Relaxed surfaces of CuNi5B6 (Amm2)

Miller indices refer to the conventional cell with roughly a = 3.0 Å, b = 8.8 Å, c = 7.4 Å. A slab's termination, or an adsorbate's site, needn't be the most stable one. Unless it was free, the lattice is the bulk crystal's, which may come from another functional.

A (011) slab (12 B, 2 Cu and 10 Ni atoms), relaxed in r2SCAN with the first 8 atoms held:
24
Lattice="2.9693 0 0 0 5.7532 0 0 0 24.2341" pbc="T T F"
B 0 1.27 10.787
Ni 0 4.905 11.113
Ni 1.485 2.774 11.351
B 1.485 0.632 11.508
B 0 3.604 12.726
Cu 0 1.41 12.993
Ni 1.485 5.121 13.238
B 1.485 3.012 13.485
B 0 2.599 7.098
B 1.485 2.056 7.195
Cu 0 0.509 7.416
Ni 1.485 4.037 7.718
B 0 4.77 8.927
Ni 0 2.666 9.28
Ni 1.485 0.446 9.431
B 1.485 4.087 9.756
B 0 0.052 14.66
Ni 0 3.694 14.802
Ni 1.485 1.507 14.986
B 1.485 5.143 15.454
Ni 0 0.268 16.682
Ni 1.485 3.634 16.802
B 0 2.314 17.038
B 1.485 1.614 17.169

A (131) slab (36 B, 6 Cu and 30 Ni atoms), relaxed in r2SCAN with the first 24 atoms held:
72
Lattice="6.4743 0 0 -2.8145 7.4143 0 0 0 25.0247" pbc="T T F"
B 3.779 0.318 11.096
B 0.684 2.702 11.169
B 3.963 5.224 11.194
Ni 5.776 1.033 11.328
Ni 2.695 3.511 11.313
Cu -0.407 5.977 11.321
Ni 1.876 1.073 11.743
Ni -1.206 3.598 11.689
Ni 2.088 6.038 11.772
B 3.893 1.91 11.859
B 0.818 4.303 11.912
B -2.357 6.831 11.916
B 5.141 2.024 13.108
B 2.045 4.408 13.182
B -1.15 6.93 13.206
Cu 3.769 0.269 13.334
Ni 0.663 2.74 13.341
Ni 4.057 5.217 13.325
Ni 0.155 5.304 13.701
Ni 6.265 0.329 13.784
Ni 3.238 2.779 13.756
B 1.819 1.123 13.929
B -1.22 3.616 13.872
B 2.179 6.009 13.924
B 1.287 1.762 7.22
B 4.786 4.299 7.161
B 1.625 6.689 7.222
Cu 3.388 2.642 7.251
Ni 0.002 0.168 7.391
Ni 0.283 5.092 7.413
Ni 2.568 0.229 7.646
B -1.632 5.96 7.633
B 4.576 0.943 7.678
Ni -0.593 2.671 7.701
B 1.435 3.422 7.714
Ni 2.855 5.135 7.711
B -0.404 6.065 9.019
B 5.782 1.03 9.073
B 2.593 3.543 9.105
Ni 1.353 1.835 9.344
Cu 4.73 4.308 9.34
Ni 1.616 6.767 9.353
Ni 3.916 1.897 9.667
B 2.535 0.224 9.833
Ni 0.747 4.326 9.789
Ni -2.287 6.789 9.758
B -0.543 2.606 9.883
B 2.77 5.132 9.888
B 0.025 3.709 15.14
B 3.018 1.217 15.235
B 3.396 6.11 15.202
Cu 5.107 1.971 15.346
Ni 2.017 4.443 15.337
Ni -1.061 6.921 15.306
Ni 4.584 4.457 15.718
Ni 1.483 6.964 15.694
Ni 1.126 2.016 15.762
B -0.102 0.271 16.004
B 3.198 2.815 16.016
B 0.154 5.245 15.981
B 1.093 0.384 17.391
Ni 3.109 1.168 17.363
B 1.376 5.344 17.382
Ni 3.357 6.095 17.367
B 4.423 2.871 17.457
Ni 5.651 1.199 17.646
Ni -0.548 6.132 17.638
Cu -0.017 3.639 17.651
Ni 2.51 3.666 17.707
B 1.498 7.026 17.822
B 1.261 2.023 17.895
B 4.523 4.553 17.857

A (031) slab (48 B, 8 Cu and 40 Ni atoms), relaxed in r2SCAN with the first 36 atoms held:
96
Lattice="5.9386 0 0 0 11.885 0 0 0 24.3471" pbc="T T F"
B 0 3.209 10.551
B 2.969 3.209 10.551
B 0 7.105 10.623
B 2.969 7.105 10.623
B 0 11.164 10.629
B 2.969 11.164 10.629
B 1.485 2.305 10.882
B 4.454 2.305 10.882
B 1.485 6.211 10.981
B 4.454 6.211 10.981
B 1.485 10.282 11.015
B 4.454 10.282 11.015
Ni 1.485 8.247 11.688
Ni 4.454 8.247 11.688
Ni 1.485 0.369 11.801
Ni 4.454 0.369 11.801
Ni 1.485 4.263 11.763
Ni 4.454 4.263 11.763
Ni 0 10.204 12.546
Ni 2.969 10.204 12.546
Cu 0 2.282 12.558
Cu 2.969 2.282 12.558
Ni 0 6.251 12.567
Ni 2.969 6.251 12.567
B 0 8.269 13.289
B 2.969 8.269 13.289
B 0 0.28 13.361
B 2.969 0.28 13.361
B 0 4.339 13.367
B 2.969 4.339 13.367
B 1.485 7.365 13.62
B 4.454 7.365 13.62
B 1.485 11.271 13.719
B 4.454 11.271 13.719
B 1.485 3.457 13.753
B 4.454 3.457 13.753
B 4.452 6.499 7.263
B 4.453 10.078 7.299
Ni 3.158 0.266 7.418
Ni 5.749 0.267 7.419
B 4.454 1.827 7.385
Cu 3.195 4.305 7.359
Cu 5.713 4.304 7.361
Ni 3.237 8.281 7.433
Ni 5.669 8.279 7.432
B 0.061 6.266 7.818
B 2.905 6.266 7.816
B 0.091 10.183 7.783
B 2.875 10.185 7.775
B 0.052 2.199 7.881
B 2.917 2.197 7.881
B 1.484 9.178 7.962
B 1.484 1.234 8.122
B 1.483 5.329 8.113
Ni 1.485 3.259 8.875
Ni 4.453 3.1 9.03
Ni 1.483 7.255 9.013
Ni 1.484 11.162 8.99
Ni 4.454 7.127 9.224
Ni 4.455 11.07 9.171
Cu 0.033 9.126 9.83
Cu 2.936 9.128 9.823
Ni 0.054 1.222 9.888
Ni 2.915 1.222 9.887
Ni 0.076 5.159 9.864
Ni 2.897 5.159 9.863
Ni 1.493 1.408 14.384
Ni 4.446 1.407 14.389
Ni 1.419 9.303 14.435
Ni 4.521 9.301 14.441
Ni 1.464 5.424 14.452
Ni 4.474 5.422 14.458
Ni 5.937 3.459 15.231
Cu 2.969 7.405 15.223
Ni 2.971 11.354 15.216
Ni 2.969 3.365 15.291
Cu 5.936 7.285 15.349
Ni 5.937 11.248 15.349
B 2.968 1.356 16.105
B 5.937 5.318 16.191
B 0 9.302 16.227
B 1.549 0.332 16.41
B 4.388 0.332 16.412
B 1.427 4.33 16.433
B 4.509 4.331 16.439
B 1.395 8.291 16.577
B 4.546 8.292 16.584
B 0 0.928 16.73
Ni 1.379 2.304 16.835
Ni 4.558 2.305 16.836
B 2.967 4.82 16.825
Ni 1.629 6.294 16.911
Ni 4.304 6.295 16.914
Ni 1.673 10.214 16.864
Ni 4.265 10.214 16.868
B 2.969 8.649 17.018

A (001) slab (18 B, 3 Cu and 15 Ni atoms), relaxed in r2SCAN with the first 12 atoms held:
36
Lattice="2.9693 0 0 0 8.85 0 0 0 23.6767" pbc="T T F"
Ni 1.485 1.414 10.747
Ni 1.485 7.436 10.747
Ni 1.485 4.425 10.796
B 0 2.908 11.323
B 0 5.942 11.323
B 0 0 11.41
B 1.485 2.878 12.285
B 1.485 5.972 12.285
B 1.485 0 12.373
Ni 0 1.487 12.927
Cu 0 4.425 12.93
Ni 0 7.363 12.927
Ni 1.485 3.029 7.2
Ni 1.485 5.821 7.2
Ni 1.485 0 7.275
B 0 1.512 7.606
B 0 4.425 7.608
B 0 7.338 7.606
B 1.485 1.563 8.574
B 1.485 7.287 8.574
B 1.485 4.425 8.676
Cu 0 0 9.281
Ni 0 2.949 9.273
Ni 0 5.901 9.273
Ni 1.485 0 14.448
Ni 1.485 3.003 14.393
Ni 1.485 5.847 14.393
B 0 1.497 15.024
B 0 7.353 15.024
B 0 4.425 15.118
B 1.485 1.519 16.006
B 1.485 7.331 16.006
B 1.485 4.425 16.071
Ni 0 2.922 16.464
Ni 0 5.928 16.464
Cu 0 0 16.604
